Relaxed surfaces of CaPrCo4P4 (P4/mmm)

Miller indices refer to the conventional cell with roughly a = 3.8 Å, c = 10.0 Å. A slab's termination, or an adsorbate's site, needn't be the most stable one. Unless it was free, the lattice is the bulk crystal's, which may come from another functional.

A (001) slab (2 Ca, 8 Co, 8 P and 2 Pr atoms, net moment 5.9 μB), relaxed in r2SCAN with the first 10 atoms held:
20
Lattice="3.8438 0 0 0 3.8438 0 0 0 34.1911" pbc="T T F"
Pr 1.922 1.922 12.752
P 0 0 14.27
Co 1.922 0 15.359
Co 0 1.922 15.359
P 1.922 1.922 16.466
Ca 0 0 17.725
P 1.922 1.922 18.983
Co 1.922 0 20.09
Co 0 1.922 20.09
P 0 0 21.18
Ca 0 0 7.902
P 1.922 1.922 8.995
Co 1.922 0 10.165
Co 0 1.922 10.165
P 0 0 11.249
Pr 1.922 1.922 22.695
P 0 0 24.271
Co 1.922 0 25.344
Co 0 1.922 25.344
P 1.922 1.922 26.38

A (001) slab (4 Ca, 16 Co, 16 P and 4 Pr atoms, net moment 13.5 μB), relaxed in r2SCAN:
40
Lattice="5.4359 0 0 0 5.4359 0 0 0 35.4495" pbc="T T F"
Ca 0 0 7.899
P 2.718 0 8.974
P 0 2.718 8.974
Co 1.366 1.366 10.106
Co 4.07 1.366 10.106
Co 1.366 4.07 10.106
Co 4.07 4.07 10.106
P 0 0 11.174
P 2.718 2.718 11.192
Pr 2.718 0 12.734
Pr 0 2.718 12.734
P 0 0 14.258
P 2.718 2.718 14.255
Co 1.36 1.36 15.347
Co 4.076 1.36 15.347
Co 1.36 4.076 15.347
Co 4.076 4.076 15.347
P 2.718 0 16.45
P 0 2.718 16.45
Ca 0 0 17.723
Ca 2.718 2.718 17.727
P 2.718 0 19
P 0 2.718 19
Co 1.358 1.358 20.102
Co 4.077 1.358 20.102
Co 1.358 4.077 20.102
Co 4.077 4.077 20.102
P 0 0 21.194
P 2.718 2.718 21.192
Pr 2.718 0 22.716
Pr 0 2.718 22.716
P 0 0 24.257
P 2.718 2.718 24.276
Co 1.352 1.352 25.343
Co 4.084 1.352 25.343
Co 1.352 4.084 25.343
Co 4.084 4.084 25.343
P 2.718 0 26.475
P 0 2.718 26.475
Ca 2.718 2.718 27.55

A (103) slab (5 Ca, 20 Co, 20 P and 5 Pr atoms, net moment 12.2 μB), relaxed in r2SCAN:
50
Lattice="3.8438 0 0 0 15.2273 0 0 0 27.0389" pbc="T T F"
Co 1.922 1.419 8.058
Co 0 9.126 8.189
P 1.922 14.486 8.188
P 0 2.306 8.425
P 0 6.959 8.368
Ca 0 12.297 8.397
Pr 1.922 4.707 8.586
P 1.922 10.017 8.763
Co 0 0.067 8.986
Co 1.922 7.776 9.167
Co 1.922 13.846 10.287
Co 0 6.375 10.502
P 1.922 11.67 10.648
P 0 4.215 10.915
Pr 1.922 1.779 11.04
Ca 0 9.385 11.008
P 0 14.558 11.075
P 1.922 7.094 11.285
Co 0 12.386 11.494
Co 1.922 4.918 11.738
Co 1.922 10.959 12.764
Co 0 3.478 12.997
P 1.922 8.788 13.206
P 0 1.313 13.448
Ca 0 6.495 13.519
Pr 1.922 14.108 13.519
P 0 11.676 13.591
P 1.922 4.201 13.833
Co 0 9.512 14.041
Co 1.922 2.03 14.275
Co 1.922 8.072 15.301
Co 0 0.603 15.545
P 1.922 5.895 15.754
Ca 0 3.605 16.031
Pr 1.922 11.21 15.998
P 0 13.659 15.964
P 0 8.774 16.124
P 1.922 1.32 16.391
Co 0 6.615 16.537
Co 1.922 14.371 16.752
Co 1.922 5.213 17.872
Co 0 12.922 18.053
P 1.922 2.972 18.276
Pr 1.922 8.282 18.453
Ca 0 0.693 18.642
P 0 10.684 18.614
P 0 6.031 18.671
Co 0 3.864 18.85
P 1.922 13.731 18.85
Co 1.922 11.571 18.981

A (102) slab (4 Ca, 16 Co, 16 P and 4 Pr atoms, net moment 7.1 μB), relaxed in r2SCAN with the first 14 atoms held:
40
Lattice="3.8438 0 0 0 12.5697 0 0 0 27.5471" pbc="T T F"
P 0 10.601 12.006
P 1.922 7.688 12.183
Ca 0 5.517 12.934
Co 0 8.564 12.86
Co 0 2.47 13.008
P 1.922 3.346 13.685
P 0 0.433 13.862
Co 1.922 7.389 14.381
Co 1.922 1.295 14.528
Pr 1.922 10.627 14.455
P 0 8.25 15.047
P 1.922 5.337 15.224
Co 0 6.213 15.901
Ca 0 3.166 15.975
P 0 5.146 7.83
Pr 1.922 2.83 8.434
Co 1.922 5.664 8.593
P 0 0.454 8.739
Co 1.922 12.137 8.67
P 1.922 10.042 9.197
Ca 0 7.85 9.602
Co 0 10.936 9.818
Co 0 4.828 10.054
P 1.922 5.699 10.71
P 0 2.764 10.818
Pr 1.922 0.422 11.443
Co 1.922 9.732 11.361
Co 1.922 3.624 11.488
Co 0 0.129 16.05
P 1.922 0.988 16.741
P 0 10.621 16.762
Co 1.922 5.062 17.441
Co 1.922 11.472 17.452
Pr 1.922 8.245 17.642
P 0 5.943 18.09
P 1.922 2.975 18.335
Co 0 3.844 18.632
Co 0 10.431 18.841
Ca 0 0.691 19.046
P 1.922 10.802 19.629
